Relaxed structures from a DFT study of the reaction O-Zr(C5H5)(NMe2)2* + NH2 → O-Zr(C5H5)(NMe2)(NMeCH2)* + NH3 (hydrogen abstraction by a radical; following O-H* + ZrCp(NMe2)3 → O-Zr(C5H5)(NMe2)2* + HNMe2; the grafted Zr is bonded to one O of the surface) on α-cristobalite SiO2(101) with 4.9 single silanols per nm²

They can include metastable forms, forms that only their symmetry keeps from distorting, and reference structures, such as a clean host or a free molecule. Many lattices were held, and may come from another functional. Learned potentials proposed many of the starting structures, and made any amorphous part.

A slab (9 C, 31 H, 2 N, 64 O, 32 Si and 1 Zr atoms, net moment 1 μB), relaxed in r2SCAN+rVV10 with the first 40 atoms held:
139
Lattice="12.8567 0 0 -2.0524 12.6918 0 0 0 27.5" pbc="T T F"
H 7.08 2.814 6
H 3.353 5.987 6
H -0.375 9.16 6
H 8.755 12.333 6
H 1.73 0.184 6.474
H 10.859 3.357 6.474
H 7.132 6.53 6.474
H 3.405 9.703 6.474
O 5.86 1.102 7.332
O 2.133 4.275 7.332
O 11.262 7.448 7.332
O 7.535 10.621 7.332
Si 6.589 2.542 7.355
Si 2.862 5.715 7.355
Si -0.866 8.888 7.355
Si 8.264 12.061 7.355
Si 2.254 0.294 7.843
O 9.266 0.518 7.774
Si 11.383 3.467 7.843
O 5.539 3.691 7.774
Si 7.656 6.64 7.843
O 1.812 6.864 7.774
Si 3.929 9.813 7.843
O 10.942 10.037 7.774
O 0 2.816 7.898
O 9.129 5.989 7.898
O 5.402 9.162 7.898
O 1.675 12.335 7.898
Si 5.232 0.017 8.345
O 2.383 1.84 8.29
Si 1.505 3.19 8.345
O 11.512 5.013 8.29
Si 10.634 6.363 8.345
O 7.785 8.186 8.29
Si 6.907 9.536 8.345
O 4.058 11.358 8.29
O 7.806 2.577 8.414
O 4.078 5.75 8.414
O 0.351 8.923 8.414
O 9.48 12.096 8.414
Si 9.105 1.718 8.857
O 10.408 2.674 8.869
Si 5.378 4.893 8.856
O 6.682 5.848 8.866
Si 1.65 8.066 8.853
O 2.955 9.019 8.865
Si 10.783 11.238 8.858
O -0.776 12.199 8.864
O 5.214 0.665 9.831
O 1.497 3.857 9.804
O 10.641 6.999 9.829
O 6.979 10.186 9.811
O 8.899 1.149 10.36
O 5.188 4.34 10.365
O 1.452 7.491 10.35
O 10.617 10.67 10.365
Si 0.82 3.634 11.243
O 5.446 8.532 11.167
Si 6.25 9.941 11.214
Si 4.538 0.441 11.284
O 0.045 2.21 11.258
O 9.184 5.347 11.268
Si 9.963 6.771 11.269
O 1.677 11.731 11.25
O 5.224 11.161 11.47
O -0.21 4.841 11.557
O 8.941 7.984 11.587
O 3.565 1.67 11.672
Si 9.357 1.346 11.904
Si 5.633 4.57 11.908
Si 1.9 7.736 11.888
Si 11.06 10.899 11.912
O 10.839 0.77 12.151
O 7.101 3.965 12.189
O 3.381 7.14 12.157
O -0.337 10.303 12.236
O 9.439 2.908 12.303
O 2.006 3.721 12.326
O 5.758 6.145 12.269
Si 4.929 7.523 12.334
O 2.017 9.298 12.252
O -1.704 12.471 12.273
O 5.732 0.42 12.393
Si 12.385 1.164 12.395
Si 8.655 4.315 12.411
O 11.115 6.814 12.407
O 7.37 9.963 12.381
Si 1.226 10.705 12.443
Si -0.417 5.939 12.733
Si 8.707 9.113 12.73
Si 4.99 12.218 12.672
O 8.315 0.511 12.838
Si 3.281 2.831 12.778
O 0.853 6.938 12.835
O 9.969 10.117 12.829
O 4.574 3.811 12.86
O 5.189 8.294 13.763
O 1.615 11.373 13.837
O -0.257 1.853 13.855
O 8.909 4.998 13.871
H 4.85 10.33 13.899
O 4.669 11.284 14
O -0.756 5.186 14.138
H 6.103 8.242 14.089
O 8.336 8.389 14.146
H 0.627 1.744 14.246
O 2.804 2.261 14.199
H 9.826 4.968 14.184
H -0.377 4.308 14.273
H 8.72 7.52 14.315
H 3.124 1.485 14.728
H 6.678 2.322 14.659
H -0.439 11.99 15.02
H 4.979 2.245 15.142
H 3.041 8.611 15.122
C 5.995 2.03 15.472
Zr 2.745 11.791 15.49
H 8.265 0.77 15.602
N 6.165 0.635 15.842
C -0.227 12.637 15.86
C 2.965 9.288 15.962
N 3.122 0.337 16.089
C 7.516 0.449 16.344
H 6.209 2.695 16.325
H 0.767 9.462 16.278
H 5.098 9.773 16.391
H 1.032 0.28 16.521
C 1.773 9.719 16.584
C 4.051 9.904 16.631
H 5.668 12.096 16.579
H 2.724 2.177 17.055
C 3.248 1.231 17.243
H 7.687 1.047 17.254
H 4.299 1.445 17.44
C 2.117 10.616 17.622
C 3.53 10.724 17.656
H 2.81 0.776 18.141
H 1.421 11.125 18.274
H 4.102 11.342 18.335

A slab (9 C, 31 H, 2 N, 64 O, 32 Si and 1 Zr atoms, net moment 1 μB), relaxed in r2SCAN+rVV10 with the first 40 atoms held:
139
Lattice="12.8567 0 0 -2.0524 12.6918 0 0 0 27.5" pbc="T T F"
H 7.08 2.814 6
H 3.353 5.987 6
H -0.375 9.16 6
H 8.755 12.333 6
H 1.73 0.184 6.474
H 10.859 3.357 6.474
H 7.132 6.53 6.474
H 3.405 9.703 6.474
O 5.86 1.102 7.332
O 2.133 4.275 7.332
O 11.262 7.448 7.332
O 7.535 10.621 7.332
Si 6.589 2.542 7.355
Si 2.862 5.715 7.355
Si -0.866 8.888 7.355
Si 8.264 12.061 7.355
Si 2.254 0.294 7.843
O 9.266 0.518 7.774
Si 11.383 3.467 7.843
O 5.539 3.691 7.774
Si 7.656 6.64 7.843
O 1.812 6.864 7.774
Si 3.929 9.813 7.843
O 10.942 10.037 7.774
O 0 2.816 7.898
O 9.129 5.989 7.898
O 5.402 9.162 7.898
O 1.675 12.335 7.898
Si 5.232 0.017 8.345
O 2.383 1.84 8.29
Si 1.505 3.19 8.345
O 11.512 5.013 8.29
Si 10.634 6.363 8.345
O 7.785 8.186 8.29
Si 6.907 9.536 8.345
O 4.058 11.358 8.29
O 7.806 2.577 8.414
O 4.078 5.75 8.414
O 0.351 8.923 8.414
O 9.48 12.096 8.414
Si 9.1 1.721 8.845
Si 1.651 8.066 8.85
O 10.411 2.668 8.87
Si 5.378 4.892 8.854
O 6.682 5.847 8.866
O 2.955 9.019 8.867
Si 10.777 11.238 8.856
O -0.774 12.191 8.867
O 5.231 0.636 9.845
O 1.549 3.823 9.825
O 10.688 6.982 9.836
O 6.972 10.174 9.821
O 8.835 1.165 10.335
O 1.461 7.474 10.343
O 5.189 4.324 10.354
O 10.556 10.671 10.354
O 9.287 5.245 11.218
O 5.551 8.446 11.186
Si 4.634 0.373 11.328
O 0.175 2.112 11.266
Si 0.943 3.538 11.287
Si 10.043 6.676 11.277
Si 6.314 9.875 11.254
O 1.789 11.653 11.296
O -0.115 4.718 11.636
O 9.006 7.856 11.643
O 5.276 11.056 11.6
Si 9.418 1.293 11.835
O 3.637 1.565 11.759
O 10.893 0.65 11.867
Si 5.708 4.496 11.879
Si 1.982 7.675 11.861
Si 11.081 10.823 11.88
O -0.304 10.185 12.018
O 7.186 3.865 12.057
O 3.459 7.054 12.067
Si 12.391 1.059 12.323
O 9.568 2.841 12.307
Si 8.725 4.221 12.348
O 5.85 6.061 12.283
Si 5.001 7.431 12.33
O 2.084 9.224 12.274
O -1.677 12.374 12.333
O 5.843 0.356 12.41
O 2.112 3.602 12.389
O 11.192 6.667 12.423
O 7.472 9.872 12.385
Si 1.222 10.597 12.392
O 8.429 0.49 12.826
Si -0.303 5.866 12.758
O 0.96 6.868 12.833
Si 8.786 9.009 12.76
O 10.06 10 12.841
Si 5.107 12.179 12.757
Si 3.406 2.734 12.868
O 4.694 3.73 12.862
O 12.416 1.692 13.819
O 8.888 4.939 13.811
O 5.163 8.171 13.783
H 12.148 2.611 13.919
O 1.367 11.199 13.861
H 4.861 10.475 14.145
H 9.743 4.825 14.243
O -0.556 5.169 14.22
H 6.056 8.165 14.157
O 8.458 8.302 14.195
O 4.96 11.435 14.195
O 3.051 2.233 14.337
H 8.706 7.371 14.27
H 0.23 4.957 14.733
H 3.405 1.496 14.915
H 3.065 8.813 15.095
H 10.528 12.03 15.13
H 1.273 0.359 15.325
H 5.8 0.348 15.57
C -1.354 12.166 15.59
H 10.549 9.767 15.91
Zr 1.256 11.286 15.851
H 5.375 2.01 16.017
C 2.708 9.25 16.018
N 3.845 0.578 16.333
C 5.255 0.953 16.301
N -0.781 11.165 16.307
H 0.792 8.171 16.375
H 4.286 10.757 16.496
C 1.514 8.911 16.697
C 11.15 10.133 16.751
C 3.36 10.267 16.764
H 3.168 2.431 17.096
H -1.169 9.292 17.186
H 5.736 0.817 17.283
C 3.129 1.358 17.335
H 2.077 1.063 17.38
H 10.463 10.537 17.504
C 1.428 9.721 17.859
C 2.568 10.552 17.901
H 3.568 1.226 18.337
H 0.623 9.719 18.581
H 2.786 11.297 18.655

A slab (9 C, 31 H, 2 N, 64 O, 32 Si and 1 Zr atoms, net moment 1 μB), relaxed in r2SCAN+rVV10 with the first 40 atoms held:
139
Lattice="12.8567 0 0 -2.0524 12.6918 0 0 0 27.5" pbc="T T F"
H 7.08 2.814 6
H 3.353 5.987 6
H -0.375 9.16 6
H 8.755 12.333 6
H 1.73 0.184 6.474
H 10.859 3.357 6.474
H 7.132 6.53 6.474
H 3.405 9.703 6.474
O 5.86 1.102 7.332
O 2.133 4.275 7.332
O 11.262 7.448 7.332
O 7.535 10.621 7.332
Si 6.589 2.542 7.355
Si 2.862 5.715 7.355
Si -0.866 8.888 7.355
Si 8.264 12.061 7.355
Si 2.254 0.294 7.843
O 9.266 0.518 7.774
Si 11.383 3.467 7.843
O 5.539 3.691 7.774
Si 7.656 6.64 7.843
O 1.812 6.864 7.774
Si 3.929 9.813 7.843
O 10.942 10.037 7.774
O 0 2.816 7.898
O 9.129 5.989 7.898
O 5.402 9.162 7.898
O 1.675 12.335 7.898
Si 5.232 0.017 8.345
O 2.383 1.84 8.29
Si 1.505 3.19 8.345
O 11.512 5.013 8.29
Si 10.634 6.363 8.345
O 7.785 8.186 8.29
Si 6.907 9.536 8.345
O 4.058 11.358 8.29
O 7.806 2.577 8.414
O 4.078 5.75 8.414
O 0.351 8.923 8.414
O 9.48 12.096 8.414
Si 9.109 1.721 8.852
O 10.409 2.679 8.866
Si 5.376 4.891 8.861
O 6.681 5.846 8.866
Si 1.649 8.065 8.854
O 2.955 9.018 8.867
Si 10.777 11.238 8.851
O -0.773 12.19 8.868
O 5.22 0.623 9.848
O 1.532 3.87 9.8
O 10.661 7.006 9.824
O 6.954 10.17 9.823
O 1.442 7.486 10.349
O 10.546 10.67 10.346
O 8.939 1.153 10.355
O 5.184 4.335 10.371
O 0.131 2.147 11.184
Si 0.869 3.592 11.235
O 9.175 5.357 11.228
O 5.465 8.512 11.221
Si 4.594 0.4 11.325
Si 9.982 6.762 11.26
Si 6.261 9.925 11.251
O 1.74 11.685 11.347
O 5.252 11.148 11.548
O -0.194 4.763 11.576
O 8.977 7.98 11.595
O 3.601 1.622 11.689
Si 9.418 1.381 11.887
Si 5.646 4.538 11.914
Si 1.908 7.684 11.888
Si 11.05 10.862 11.871
O 10.898 0.795 12.148
O 3.389 7.082 12.118
O -0.351 10.204 12.061
O 7.123 3.935 12.16
Si 12.457 1.144 12.35
O 9.51 2.949 12.263
O 2.036 3.652 12.341
O 5.768 6.108 12.297
O 2.02 9.237 12.298
O -1.664 12.426 12.264
O 5.791 0.409 12.42
Si 8.67 4.321 12.376
O 11.135 6.759 12.396
Si 4.927 7.484 12.361
O 7.404 9.94 12.396
Si 1.175 10.615 12.434
Si -0.405 5.878 12.733
Si 5.077 12.246 12.73
O 8.374 0.583 12.826
Si 3.319 2.769 12.806
O 0.87 6.869 12.831
Si 8.734 9.09 12.751
O 9.993 10.105 12.847
O 4.609 3.756 12.881
O -0.128 1.874 13.787
O 8.91 5.019 13.835
O 5.112 8.218 13.815
O 1.318 11.202 13.914
H 0.814 1.96 14.032
O -0.747 5.137 14.146
H 4.862 10.504 14.09
O 2.823 2.161 14.211
H -0.432 4.228 14.243
H 9.824 4.983 14.155
H 6.013 8.207 14.169
O 8.402 8.354 14.167
O 4.941 11.467 14.151
H 8.716 7.448 14.274
H 3.285 1.536 14.885
H -0.618 12.637 14.9
H 10.783 11.646 14.987
H 5.774 0.541 15.313
H 3.1 8.857 15.35
C -1.329 12.17 15.596
H 5.343 2.217 15.693
Zr 1.353 11.406 15.906
C 5.269 1.176 16.045
H 0.231 0.288 16.146
N 3.872 0.773 16.198
C 2.817 9.415 16.234
H 4.425 10.958 16.385
N -0.64 11.248 16.504
C 3.523 10.516 16.785
H 0.923 8.426 16.874
H 5.82 1.106 16.995
H 3.241 2.635 16.989
C 1.675 9.186 17.04
C 3.226 1.564 17.242
H 10.323 10.656 17.231
C -1.457 10.551 17.315
H 2.183 1.262 17.365
C 2.825 10.956 17.933
H -1.036 9.845 18.016
C 1.684 10.142 18.09
H 3.733 1.445 18.212
H 3.107 11.787 18.566
H 0.941 10.245 18.867

A slab (9 C, 31 H, 2 N, 64 O, 32 Si and 1 Zr atoms, net moment 1 μB), relaxed in r2SCAN+rVV10 with the first 40 atoms held:
139
Lattice="12.8567 0 0 -2.0524 12.6918 0 0 0 27.5" pbc="T T F"
H 7.08 2.814 6
H 3.353 5.987 6
H -0.375 9.16 6
H 8.755 12.333 6
H 1.73 0.184 6.474
H 10.859 3.357 6.474
H 7.132 6.53 6.474
H 3.405 9.703 6.474
O 5.86 1.102 7.332
O 2.133 4.275 7.332
O 11.262 7.448 7.332
O 7.535 10.621 7.332
Si 6.589 2.542 7.355
Si 2.862 5.715 7.355
Si -0.866 8.888 7.355
Si 8.264 12.061 7.355
Si 2.254 0.294 7.843
O 9.266 0.518 7.774
Si 11.383 3.467 7.843
O 5.539 3.691 7.774
Si 7.656 6.64 7.843
O 1.812 6.864 7.774
Si 3.929 9.813 7.843
O 10.942 10.037 7.774
O 0 2.816 7.898
O 9.129 5.989 7.898
O 5.402 9.162 7.898
O 1.675 12.335 7.898
Si 5.232 0.017 8.345
O 2.383 1.84 8.29
Si 1.505 3.19 8.345
O 11.512 5.013 8.29
Si 10.634 6.363 8.345
O 7.785 8.186 8.29
Si 6.907 9.536 8.345
O 4.058 11.358 8.29
O 7.806 2.577 8.414
O 4.078 5.75 8.414
O 0.351 8.923 8.414
O 9.48 12.096 8.414
Si 9.109 1.721 8.852
O 10.409 2.679 8.866
Si 5.376 4.891 8.861
O 6.681 5.846 8.867
Si 1.649 8.064 8.853
O 2.955 9.018 8.868
Si 10.776 11.238 8.851
O -0.773 12.188 8.868
O 5.226 0.627 9.848
O 1.537 3.871 9.799
O 10.671 7.003 9.824
O 6.953 10.166 9.826
O 1.442 7.481 10.347
O 10.531 10.669 10.342
O 8.941 1.155 10.356
O 5.183 4.331 10.369
O 0.15 2.13 11.171
Si 0.882 3.577 11.234
O 9.194 5.337 11.216
O 5.484 8.49 11.22
Si 4.608 0.383 11.325
Si 9.996 6.744 11.259
Si 6.275 9.907 11.259
O 1.764 11.662 11.319
O -0.184 4.741 11.586
O 8.984 7.955 11.598
O 5.263 11.12 11.58
O 3.604 1.588 11.712
Si 9.428 1.372 11.886
Si 5.653 4.521 11.912
Si 1.915 7.672 11.884
Si 11.056 10.852 11.862
O -0.344 10.186 12.011
O 10.911 0.787 12.136
O 7.134 3.923 12.143
O 3.397 7.07 12.107
Si 12.472 1.132 12.341
O 9.521 2.938 12.276
O 2.055 3.637 12.334
O 5.773 6.088 12.307
O 2.025 9.223 12.302
O -1.655 12.412 12.261
O 5.804 0.388 12.42
Si 8.679 4.31 12.368
O 11.148 6.741 12.397
Si 4.935 7.466 12.357
O 7.423 9.913 12.401
Si 1.175 10.601 12.4
Si -0.393 5.861 12.738
Si 5.091 12.234 12.748
O 8.389 0.571 12.826
Si 3.328 2.75 12.814
O 0.881 6.855 12.832
Si 8.755 9.067 12.752
O 10.013 10.084 12.845
O 4.625 3.729 12.88
O -0.117 1.878 13.77
O 8.908 5.027 13.821
O 5.111 8.202 13.811
O 1.287 11.208 13.874
H 0.825 1.949 14.019
H 4.875 10.521 14.141
O 2.82 2.171 14.228
H -0.428 4.213 14.247
H 9.816 4.979 14.156
O -0.728 5.127 14.156
H 8.702 7.394 14.232
H 6.006 8.189 14.179
O 8.459 8.328 14.176
O 4.961 11.483 14.184
H 3.228 1.506 14.884
H 3.12 8.979 15.107
H 10.534 11.955 15.06
H 5.645 0.473 15.355
H 1.123 0.392 15.586
C -1.424 12.119 15.65
H 5.236 2.127 15.844
H 10.595 9.652 15.792
Zr 1.163 11.346 15.853
C 2.743 9.405 16.028
C 5.143 1.066 16.124
N 3.739 0.678 16.239
H 0.903 8.207 16.397
N -0.853 11.116 16.365
H 4.226 11.007 16.485
C 1.572 8.998 16.711
C 11.124 10.002 16.687
C 3.332 10.465 16.761
H 5.685 0.925 17.072
H 3.07 2.516 17.056
H -1.161 9.173 17.101
C 3.085 1.442 17.297
H 2.05 1.116 17.436
H 10.373 10.313 17.421
C 1.437 9.809 17.865
C 2.524 10.713 17.897
H 3.608 1.327 18.258
H 0.632 9.764 18.585
H 2.697 11.475 18.644
